Relaxed structures: I4/mmm Ba2SnO4(001) on F-43m BN(100)

4 cells of Ba2SnO4(001) on 10 of BN(100), with [100] along [02-1]; the film is strained by −2.6% and −2.6% in the plane and +2.1% along its normal. The learned potential PET-MAD placed the film on the substrate, for up to three pairs of terminations. DFT then relaxed up to 6 Å on each side of the interface, with the rest of the substrate held and the rest of the film rigid, and the same atoms of each slab alone.

The strained slab of I4/mmm Ba2SnO4(001) alone (24 Ba, 48 O and 12 Sn atoms), relaxed in r2SCAN+rVV10:
84
Lattice="-2.5531 7.6592 0 -7.6592 -2.5531 0 0 0 30.72" pbc="T T F"
O -7.017 -0.646 6.518
O -3.188 0.631 6.518
O -8.293 3.184 6.518
O -4.464 4.46 6.518
Ba -5.739 1.907 6.59
Ba -1.91 3.184 6.59
Ba -7.018 5.735 6.59
Ba -3.188 7.014 6.59
Sn -7.017 -0.646 8.587
O -5.066 -0.116 8.589
Sn -3.187 0.631 8.588
O -7.547 1.305 8.589
O -1.309 1.377 8.589
O -3.934 2.509 8.589
Sn -8.294 3.184 8.588
O -6.415 3.93 8.589
Sn -4.464 4.46 8.587
O -2.513 4.99 8.589
O -9.04 5.062 8.589
O -4.994 6.411 8.588
Ba -5.74 1.907 10.6
Ba -1.911 3.184 10.6
Ba -7.017 5.737 10.6
Ba -3.188 7.013 10.6
O -7.017 -0.646 10.689
O -3.188 0.63 10.689
O -8.293 3.183 10.689
O -4.464 4.461 10.689
O -5.741 1.908 13.263
O -1.911 3.184 13.263
O -7.017 5.737 13.263
O -3.188 7.014 13.263
Ba -7.015 -0.645 13.362
Ba -3.186 0.631 13.362
Ba -8.292 3.184 13.362
Ba -4.462 4.461 13.362
O -5.103 -0.006 15.367
O -7.655 1.27 15.367
O -1.273 1.27 15.367
Sn -5.74 1.908 15.367
O -3.825 2.546 15.367
Sn -1.911 3.185 15.367
O -6.38 3.823 15.367
O -8.932 5.099 15.367
O -2.55 5.1 15.367
Sn -7.017 5.738 15.367
O -5.102 6.376 15.367
Sn -3.188 7.014 15.367
Ba -7.016 -0.645 17.371
Ba -3.187 0.631 17.371
Ba -8.293 3.185 17.371
Ba -4.463 4.461 17.371
O -5.741 1.908 17.473
O -1.912 3.185 17.473
O -7.018 5.738 17.473
O -3.188 7.014 17.473
O -7.018 -0.642 20.032
O -3.188 0.634 20.032
O -8.294 3.187 20.032
O -4.465 4.464 20.032
Ba -5.742 1.907 20.134
Ba -1.912 3.184 20.134
Ba -7.018 5.737 20.134
Ba -3.189 7.013 20.134
Sn -7.018 -0.644 22.135
O -5.104 -0.007 22.134
Sn -3.189 0.632 22.135
O -7.657 1.27 22.134
O -1.274 1.27 22.134
O -3.827 2.547 22.134
Sn -8.295 3.185 22.135
O -6.38 3.823 22.134
Sn -4.465 4.462 22.135
O -8.933 5.1 22.134
O -2.55 5.099 22.134
O -5.104 6.376 22.134
Ba -5.739 1.907 24.138
Ba -1.909 3.184 24.138
Ba -7.015 5.737 24.138
Ba -3.186 7.013 24.138
O -7.021 -0.645 24.204
O -3.191 0.631 24.204
O -8.297 3.185 24.204
O -4.468 4.461 24.204

The interface (80 B, 24 Ba, 80 N, 48 O and 12 Sn atoms), relaxed in r2SCAN+rVV10:
244
Lattice="-2.5531 7.6592 0 -7.6592 -2.5531 0 0 0 48" pbc="T T F"
N -5.109 -1.272 6.61
N -7.662 1.281 6.61
N -2.555 1.281 6.61
N -5.109 3.834 6.61
N -2.556 6.387 6.61
B -6.102 -1.276 7.564
B -4.116 -1.275 7.564
B -8.655 1.277 7.564
B -6.669 1.278 7.564
B -3.549 1.277 7.564
B -1.563 1.278 7.564
B -9.222 3.831 7.564
B -6.102 3.83 7.564
B -4.116 3.831 7.564
B -3.549 6.383 7.564
N -6.384 0 8.389
N -3.83 0 8.389
N -1.278 0 8.389
N -8.937 2.553 8.389
N -6.383 2.553 8.389
N -3.831 2.553 8.389
N -1.277 2.553 8.389
N -8.936 5.106 8.389
N -6.384 5.106 8.389
N -3.83 5.106 8.389
B -7.659 -2.532 9.313
B -7.659 -0.02 9.313
B -5.106 0.021 9.313
B -2.553 -0.02 9.313
B -5.106 2.533 9.313
B -7.659 2.574 9.313
B -2.553 2.574 9.313
B -7.659 5.086 9.313
B -5.106 5.127 9.313
B -2.553 5.086 9.313
N -7.66 -1.277 10.204
N -5.107 -1.276 10.194
N -7.66 1.277 10.194
N -5.107 1.276 10.204
N -2.554 1.277 10.194
N -7.66 3.829 10.204
N -5.107 3.83 10.194
N -2.554 3.829 10.204
N -5.107 6.383 10.204
N -2.554 6.383 10.194
B -6.383 -1.276 11.103
B -3.83 -1.276 11.103
B -6.383 1.276 11.103
B -3.83 1.276 11.103
B -1.276 1.277 11.103
B -8.936 3.83 11.103
B -6.383 3.83 11.103
B -3.83 3.83 11.103
B -1.276 3.83 11.103
B -3.83 6.383 11.103
N -6.383 0 12.006
N -3.83 0 12.006
N -1.276 0 12.006
N -8.936 2.553 12.006
N -6.383 2.553 12.006
N -3.83 2.553 12.006
N -1.276 2.553 12.006
N -8.936 5.106 12.006
N -6.383 5.106 12.006
N -3.83 5.106 12.006
B -7.659 0 12.908
B -5.106 0 12.908
B -2.553 0 12.908
B 0 0 12.908
B -7.659 2.553 12.908
B -5.106 2.553 12.908
B -2.553 2.553 12.908
B -7.659 5.106 12.908
B -5.106 5.106 12.908
B -2.553 5.106 12.908
N -7.659 -1.276 13.811
N -5.106 -1.276 13.811
N -7.659 1.276 13.811
N -5.106 1.277 13.811
N -2.553 1.276 13.811
N -7.659 3.83 13.811
N -5.106 3.83 13.811
N -2.553 3.83 13.811
N -5.106 6.383 13.811
N -2.553 6.383 13.811
B -6.383 -1.276 14.714
B -3.83 -1.276 14.714
B -6.383 1.276 14.714
B -3.83 1.276 14.714
B -1.276 1.277 14.714
B -8.936 3.83 14.714
B -6.383 3.83 14.714
B -3.83 3.83 14.714
B -1.276 3.83 14.714
B -3.83 6.383 14.714
N -6.383 0 15.616
N -3.83 0 15.616
N -1.276 0 15.616
N -8.936 2.553 15.616
N -6.383 2.553 15.616
N -3.83 2.553 15.616
N -1.276 2.553 15.616
N -8.936 5.106 15.616
N -6.383 5.106 15.616
N -3.83 5.106 15.616
B -7.659 0 16.519
B -5.106 0 16.519
B -2.553 0 16.519
B 0 0 16.519
B -7.659 2.553 16.519
B -5.106 2.553 16.519
B -2.553 2.553 16.519
B -7.659 5.106 16.519
B -5.106 5.106 16.519
B -2.553 5.106 16.519
N -7.661 -1.277 17.42
N -5.106 -1.276 17.416
N -7.657 1.277 17.417
N -5.105 1.276 17.425
N -2.552 1.276 17.417
N -7.658 3.83 17.42
N -5.104 3.829 17.416
N -2.553 3.83 17.421
N -5.106 6.382 17.419
N -2.549 6.382 17.415
B -6.369 -1.278 18.316
B -3.843 -1.279 18.32
B -8.917 1.281 18.323
B -6.4 1.275 18.323
B -3.809 1.277 18.324
B -1.295 1.274 18.324
B -8.95 3.832 18.322
B -6.367 3.827 18.32
B -3.845 3.827 18.322
B -3.81 6.378 18.318
N -6.387 -0.007 19.233
N -3.83 -0.007 19.236
N -1.278 -0.01 19.236
N -8.933 2.561 19.24
N -6.382 2.555 19.24
N -3.827 2.556 19.238
N -1.278 2.555 19.233
N -8.939 5.113 19.234
N -6.383 5.104 19.231
N -3.823 5.1 19.23
B -7.666 -2.272 20.076
B -7.664 -0.287 20.077
B -2.552 -0.295 20.09
B -5.109 0.271 20.062
B -5.103 2.27 20.069
B -7.658 2.845 20.089
B -2.552 2.839 20.086
B -7.665 4.832 20.07
B -2.548 4.819 20.078
B -5.099 5.38 20.067
N -7.691 -1.281 21.022
N -5.101 1.267 21.001
N -7.671 3.845 21.026
N -2.523 3.832 21.031
N -5.095 6.364 21.025
O -6.244 -1.497 23.701
O -2.453 -0.184 23.704
O -7.556 2.308 23.703
Ba -1.175 2.338 23.701
O -3.759 3.598 23.702
Ba -6.288 4.888 23.693
Ba -2.443 6.157 23.681
Ba -5.007 1.057 23.771
O -0.529 0.414 25.743
O -8.197 4.24 25.743
O -1.818 4.251 25.744
O -4.359 5.527 25.744
Sn -6.277 -1.504 25.764
O -4.359 -0.866 25.778
Sn -2.443 -0.221 25.766
O -6.922 0.411 25.78
O -3.084 1.697 25.779
Sn -7.561 2.328 25.763
O -5.644 2.973 25.774
Sn -3.728 3.614 25.766
Ba -5.002 1.053 27.762
Ba -1.172 2.33 27.755
Ba -6.279 4.882 27.755
Ba -2.448 6.16 27.753
O -6.278 -1.51 27.863
O -2.44 -0.223 27.864
O -7.562 2.333 27.862
O -3.725 3.614 27.864
O -5.002 1.05 30.426
O -1.172 2.327 30.426
O -6.279 4.88 30.426
O -2.449 6.156 30.426
Ba -6.277 -1.503 30.525
Ba -2.447 -0.226 30.525
Ba -7.553 2.327 30.525
Ba -3.723 3.603 30.525
O -4.364 -0.864 32.53
O -6.916 0.412 32.53
O -0.534 0.412 32.53
Sn -5.002 1.051 32.53
O -3.087 1.689 32.53
Sn -1.172 2.327 32.53
O -5.641 2.965 32.53
O -8.193 4.242 32.53
O -1.811 4.242 32.53
Sn -6.278 4.88 32.53
O -4.363 5.518 32.53
Sn -2.449 6.157 32.53
Ba -6.277 -1.503 34.534
Ba -2.448 -0.226 34.534
Ba -7.554 2.327 34.534
Ba -3.724 3.603 34.534
O -5.002 1.05 34.636
O -1.173 2.327 34.636
O -6.279 4.88 34.636
O -2.449 6.156 34.636
O -6.279 -1.5 37.195
O -2.45 -0.223 37.195
O -7.556 2.33 37.195
O -3.726 3.606 37.195
Ba -5.003 1.05 37.297
Ba -1.173 2.326 37.297
Ba -6.279 4.879 37.297
Ba -2.45 6.156 37.297
Sn -6.279 -1.502 39.298
O -4.365 -0.864 39.297
Sn -2.45 -0.226 39.298
O -6.918 0.412 39.297
O -0.535 0.412 39.297
O -3.088 1.689 39.297
Sn -7.556 2.328 39.298
O -5.641 2.965 39.297
Sn -3.726 3.604 39.298
O -8.194 4.242 39.297
O -1.812 4.242 39.297
O -4.365 5.519 39.297
Ba -5 1.05 41.301
Ba -1.17 2.326 41.301
Ba -6.276 4.879 41.301
Ba -2.447 6.156 41.301
O -6.282 -1.503 41.367
O -2.452 -0.226 41.367
O -7.558 2.327 41.367
O -3.729 3.603 41.367
